Relaxed point defects in MgSe5Zn3Cd (R3m)

Each is one defect in a periodic cell, named by the atoms that it adds and removes. Nearby atoms may have rearranged, and its site needn't be the most stable one. Unless it was free, the lattice is the bulk crystal's, which may come from another functional.

Zn in place of one Se atom (Cd7Mg7Se34Zn22, charge -1, atomic moments summing to 0.5 μB), relaxed in r2SCAN+rVV10:
70
Lattice="-8.1638 -7.0701 0 2.0409 -10.6051 0 0 -2.3567 16.8186" pbc="T T T"
Mg -4.07 -14.154 0
Mg -6.122 -10.601 0.019
Mg -2.053 -10.61 0.027
Mg -8.149 -7.063 -0.001
Mg -4.072 -7.055 0.024
Mg -2.042 -3.525 0.031
Se -0.525 -6.807 2.338
Se -6.129 -17.711 2.55
Se -4.04 -14.146 2.548
Se -6.14 -10.65 2.587
Se -2.123 -10.579 2.599
Se -4.265 -7.025 2.589
Se -2.11 -3.375 2.609
Zn -4.1 -11.849 3.421
Zn -0.026 -11.647 3.431
Zn -6.209 -8.323 3.408
Zn -2.289 -8.23 3.363
Zn -4.064 -4.664 3.415
Zn -0.114 -4.574 3.352
Zn -5.619 -15.614 3.863
Zn 0.558 -7.411 4.456
Se -1.864 -8.404 5.779
Se -6.052 -8.154 5.831
Se 0.115 -4.886 5.779
Se -4.114 -4.662 5.847
Se -4.243 -11.972 5.852
Se 0.153 -11.557 5.861
Cd -4.519 -16.201 6.568
Cd -6.052 -13.719 6.817
Cd -1.938 -12.822 6.792
Cd -4.06 -9.528 6.805
Cd 0.722 -9.1 6.805
Cd -2.083 -5.982 6.782
Cd 0.087 -2.444 6.771
Se -4.065 -16.498 9.358
Se -2.033 -12.971 9.448
Se -2.014 -5.907 9.443
Se 0.014 -2.353 9.435
Se -6.111 -12.952 9.461
Se -4.062 -9.433 9.455
Se 0.005 -9.436 9.451
Zn -6.087 -17.637 10.196
Zn -4.091 -14.179 10.203
Zn -6.112 -10.613 10.209
Zn -2.013 -10.622 10.214
Zn 0.047 -7.096 10.227
Zn -4.093 -7.045 10.169
Zn -2.021 -3.547 10.193
Se -4.098 -7.055 12.636
Se -6.117 -17.673 12.669
Se -4.07 -14.134 12.673
Se -6.119 -10.602 12.678
Se -2.037 -10.602 12.678
Se 0.004 -7.067 12.684
Se -2.033 -3.541 12.66
Zn -6.106 -15.32 13.441
Zn -2.033 -15.32 13.443
Zn 0.012 -11.791 13.431
Zn -6.117 -8.245 13.436
Zn -2.062 -8.231 13.4
Zn -4.073 -11.78 13.453
Zn 0.008 -4.716 13.453
Se -2.08 -8.21 15.837
Se -6.107 -15.313 15.9
Se -2.038 -15.313 15.899
Se -4.081 -11.773 15.918
Se -0.007 -11.804 15.893
Se -6.116 -8.25 15.887
Se 0 -4.714 15.91
Mg -0.025 -9.416 16.691

Zn in place of one Se atom (Cd7Mg7Se34Zn22, charge -3, atomic moments summing to 0.5 μB), relaxed in r2SCAN+rVV10:
70
Lattice="-8.1638 -7.0701 0 2.0409 -10.6051 0 0 -2.3567 16.8186" pbc="T T T"
Mg -6.161 -10.553 0.075
Mg -2.038 -10.615 0.088
Mg -4.054 -7.037 0.066
Mg -1.997 -3.477 0.098
Mg -6.104 -17.36 0.237
Zn -6.077 -15.294 2.13
Se -3.891 -13.992 2.406
Se -0.133 -6.927 2.429
Se -6.108 -10.695 2.618
Se -2.042 -10.598 2.645
Se -4.09 -7.11 2.618
Se -2.074 -3.563 2.659
Zn -6.121 -17.611 2.852
Zn 0.063 -11.809 3.445
Zn -6.223 -8.322 3.359
Zn -2 -8.233 3.378
Zn -4.122 -4.763 3.379
Zn -0.018 -4.711 3.427
Zn -4.059 -11.794 3.453
Se -6.125 -15.838 4.553
Se -1.966 -8.406 5.83
Se -4.181 -4.746 5.824
Se -4.301 -12.002 5.876
Se 0.024 -11.706 5.946
Se -6.059 -8.18 5.867
Se 0.139 -4.887 5.853
Cd -4.531 -16.243 6.68
Cd -2.072 -5.961 6.729
Cd -6.178 -13.783 6.828
Cd -2.055 -12.933 6.814
Cd -4.103 -9.575 6.812
Cd 0.452 -9.127 6.757
Cd 0.066 -2.448 6.765
Se -4.083 -16.486 9.428
Se -2.018 -5.893 9.425
Se -2.059 -12.968 9.498
Se -6.129 -12.914 9.516
Se -4.094 -9.432 9.483
Se -0.034 -9.42 9.504
Se 0.006 -2.338 9.464
Zn -6.127 -17.635 10.214
Zn -4.122 -14.148 10.24
Zn -2.047 -10.601 10.248
Zn -4.08 -7.043 10.168
Zn -2.024 -3.543 10.193
Zn -6.135 -10.604 10.277
Zn 0.037 -7.066 10.264
Se -4.071 -7.028 12.634
Se -6.118 -17.657 12.687
Se -4.071 -14.127 12.709
Se -6.121 -10.599 12.735
Se -2.067 -10.58 12.709
Se -0.011 -7.02 12.736
Se -2.011 -3.524 12.656
Zn -2.001 -15.29 13.445
Zn -0.011 -11.774 13.427
Zn -6.085 -8.231 13.426
Zn -6.125 -15.301 13.461
Zn -4.076 -11.78 13.521
Zn -2.06 -8.212 13.469
Zn 0.004 -4.669 13.594
Se -0.057 -11.796 15.839
Se -6.052 -8.239 15.834
Se -6.126 -15.265 15.899
Se -1.983 -15.291 15.874
Se -2.048 -8.175 15.899
Se -4.081 -11.773 15.971
Se 0.003 -4.529 16.039
Mg -4.048 -16.486 16.731
Mg -0.012 -9.441 16.752

One Zn vacancy (Cd16Mg16Se80Zn47, charge -2), relaxed in r2SCAN+rVV10:
159
Lattice="-16.3276 0 0 -8.1638 -14.1401 0 -8.1638 4.7134 16.8186" pbc="T T T"
Se -22.455 -10.605 2.539
Se -18.37 -10.606 2.526
Se -14.287 -10.606 2.525
Se -10.203 -10.607 2.54
Se -20.411 -7.069 2.53
Se -16.326 -7.069 2.527
Se -12.243 -7.069 2.53
Se -8.165 -7.071 2.528
Se -18.37 -3.532 2.539
Se -14.286 -3.532 2.539
Se -10.207 -3.534 2.529
Se -6.123 -3.535 2.528
Se -16.327 -0.001 2.541
Se -12.249 -0.001 2.539
Se -8.165 -0.003 2.529
Se -4.08 -0.003 2.539
Zn -20.412 -11.783 3.326
Zn -16.327 -11.787 3.307
Zn -12.245 -11.786 3.326
Zn -14.283 -8.251 3.308
Zn -10.203 -8.251 3.325
Zn -22.452 -8.249 3.324
Zn -18.366 -8.249 3.307
Zn -20.41 -4.713 3.325
Zn -16.328 -4.713 3.327
Zn -12.246 -4.713 3.324
Zn -8.164 -4.715 3.31
Zn -10.207 -1.18 3.325
Zn -6.122 -1.18 3.323
Zn -24.49 -11.791 3.357
Zn -18.363 -1.179 3.356
Zn -14.288 -1.178 3.357
Se -20.433 -11.795 5.743
Se -16.331 -11.786 5.738
Se -12.225 -11.797 5.743
Se -18.369 -8.243 5.738
Se -14.28 -8.249 5.739
Se -16.326 -4.685 5.744
Se -8.163 -4.714 5.745
Se -24.493 -11.828 5.768
Se -22.457 -8.256 5.753
Se -10.194 -8.257 5.753
Se -20.407 -4.701 5.753
Se -12.246 -4.704 5.753
Se -18.333 -1.16 5.767
Se -14.321 -1.158 5.768
Se -10.218 -1.183 5.753
Se -6.114 -1.183 5.752
Cd -20.403 -9.441 6.831
Cd -16.326 -9.427 6.823
Cd -12.244 -9.445 6.835
Cd -22.443 -5.896 6.836
Cd -18.352 -5.883 6.834
Cd -14.3 -5.889 6.83
Cd -10.209 -5.898 6.837
Cd -8.165 -2.352 6.836
Cd -10.219 1.185 6.831
Cd -6.113 1.186 6.829
Cd -24.488 -9.477 6.853
Cd -20.37 -2.333 6.855
Cd -12.287 -2.337 6.856
Cd -16.326 -2.362 6.965
Cd -18.376 1.177 6.962
Cd -14.28 1.18 6.964
Se -24.486 -9.453 9.478
Se -20.401 -9.416 9.456
Se -16.328 -9.426 9.45
Se -12.251 -9.42 9.459
Se -22.453 -5.89 9.471
Se -18.373 -5.898 9.458
Se -14.283 -5.905 9.456
Se -10.201 -5.894 9.472
Se -12.264 -2.352 9.478
Se -8.166 -2.36 9.471
Se -20.392 -2.343 9.478
Se -16.322 -2.261 9.527
Se -18.296 1.13 9.525
Se -14.363 1.125 9.526
Se -10.195 1.181 9.456
Se -6.141 1.182 9.454
Zn -26.552 -10.704 10.19
Zn -22.412 -10.708 10.19
Zn -18.371 -10.607 10.219
Zn -14.284 -10.607 10.218
Zn -24.488 -7.11 10.219
Zn -20.4 -7.073 10.225
Zn -16.33 -7.067 10.218
Zn -12.253 -7.079 10.225
Zn -22.42 -3.518 10.218
Zn -18.268 -3.507 10.189
Zn -14.387 -3.519 10.191
Zn -10.233 -3.522 10.219
Zn -8.169 0.009 10.224
Zn -20.347 0.077 10.19
Zn -12.313 0.063 10.187
Se -16.324 -0.002 12.482
Se -28.569 -7.07 12.676
Se -24.491 -7.075 12.672
Se -20.413 -7.066 12.676
Se -16.329 -7.068 12.671
Se -26.536 -3.534 12.673
Se -22.448 -3.532 12.672
Se -18.367 -3.52 12.662
Se -14.29 -3.526 12.663
Se -24.492 -0.004 12.676
Se -20.398 -0.001 12.663
Se -12.257 -0.006 12.661
Se -22.448 3.535 12.671
Se -18.357 3.524 12.663
Se -14.292 3.525 12.663
Se -10.204 3.535 12.671
Zn -26.531 -8.283 13.425
Zn -22.448 -8.282 13.425
Zn -18.368 -8.249 13.433
Zn -14.287 -8.248 13.433
Zn -24.492 -4.714 13.424
Zn -20.382 -4.697 13.424
Zn -16.33 -4.69 13.421
Zn -12.271 -4.701 13.425
Zn -22.423 -1.162 13.425
Zn -10.23 -1.165 13.425
Zn -18.254 -1.112 13.391
Zn -14.397 -1.117 13.389
Zn -16.322 2.224 13.39
Zn -20.386 2.345 13.424
Zn -12.262 2.342 13.42
Zn -8.162 2.356 13.433
Se -30.615 -8.249 15.888
Se -26.533 -8.248 15.884
Se -22.448 -8.248 15.884
Se -18.368 -8.25 15.889
Se -28.574 -4.716 15.884
Se -24.491 -4.714 15.878
Se -20.409 -4.715 15.884
Se -16.329 -4.714 15.884
Se -26.53 -1.179 15.884
Se -22.451 -1.177 15.884
Se -18.37 -1.178 15.872
Se -14.284 -1.182 15.871
Se -24.49 2.357 15.889
Se -20.408 2.358 15.886
Se -16.325 2.358 15.871
Se -12.244 2.355 15.883
Mg -28.572 -9.431 16.795
Mg -16.327 -9.427 16.803
Mg -26.534 -5.893 16.78
Mg -22.448 -5.893 16.78
Mg -18.365 -5.889 16.796
Mg -14.292 -5.888 16.795
Mg -24.49 -2.355 16.782
Mg -20.399 -2.351 16.777
Mg -12.255 -2.352 16.778
Mg -16.328 -2.344 16.772
Mg -22.444 1.18 16.795
Mg -18.355 1.173 16.773
Mg -14.296 1.17 16.772
Mg -10.209 1.179 16.794
Mg -16.327 4.702 16.777
Mg -12.247 4.707 16.795
